Relaxed point defects in Sc4SeS3 (Cmmm)

Each is one defect in a periodic cell, named by the atoms that it adds and removes. Nearby atoms may have rearranged, and its site needn't be the most stable one. Unless it was free, the lattice is the bulk crystal's, which may come from another functional.

One interstitial Be atom (BeS24Sc32Se8), relaxed in r2SCAN with the lattice free:
65
Lattice="-7.5374 0.058 -7.4347 -7.4559 -10.5275 0 -14.9118 -21.055 14.8694" pbc="T T T"
S -13.128 -7.843 -7.431
Sc -11.256 -7.709 -5.556
S -11.238 -5.202 -5.575
Sc -7.497 -2.446 -5.539
Sc -13.39 -10.359 -3.687
S -9.376 -7.871 -3.697
Sc -9.534 -5.214 -3.72
S -5.54 -2.581 -3.587
S -18.709 -15.723 -1.853
Sc -15.16 -12.907 -1.853
Be -12.763 -12.07 -1.853
Se -11.231 -10.557 -1.853
Sc -11.274 -7.717 -1.853
Se -7.47 -5.202 -1.853
S -12.996 -13.109 -0.119
Sc -16.99 -15.742 0.014
Sc -9.158 -10.528 0.005
Sc -13.39 -10.359 -0.019
S -9.376 -7.871 -0.009
Sc -5.392 -5.288 -0.006
Se -14.908 -15.749 1.828
Sc -14.953 -12.973 1.833
Se -11.263 -10.496 1.813
Sc -7.489 -8.007 1.848
Sc -18.712 -18.237 1.85
S -18.694 -15.729 1.87
Sc -11.139 -13.276 1.853
S -7.472 -10.518 1.854
S -24.192 -23.648 3.673
Sc -20.737 -21.005 3.723
S -20.584 -18.37 3.725
S -16.831 -18.392 3.701
Sc -16.952 -15.763 3.69
Sc -12.879 -15.77 3.703
S -9.338 -13.153 3.7
S -13.052 -13.123 3.689
Sc -9.225 -10.497 3.685
S -5.614 -7.85 3.722
S -26.102 -26.358 5.582
Sc -22.364 -23.509 5.582
S -22.441 -20.993 5.582
Se -18.702 -21.036 5.582
Sc -14.961 -18.493 5.582
Sc -18.704 -18.303 5.582
Se -14.915 -15.747 5.582
Sc -11.178 -13.252 5.582
S -7.622 -10.432 5.582
Sc -20.737 -21.005 7.44
S -13.07 -18.377 7.442
Sc -24.408 -26.291 7.473
S -20.508 -23.651 7.475
S -24.192 -23.648 7.491
Sc -16.681 -21.025 7.479
S -16.831 -18.392 7.462
Sc -12.879 -15.77 7.46
S -9.338 -13.153 7.463
Se -22.364 -26.277 9.336
Sc -18.595 -23.804 9.31
S -14.927 -21.046 9.31
Sc -14.945 -18.535 9.315
Se -18.719 -21.023 9.351
Sc -20.304 -26.343 11.17
Sc -16.614 -21.055 11.159
Sc -22.399 -29.059 13.016
Sc -18.257 -23.99 13.016
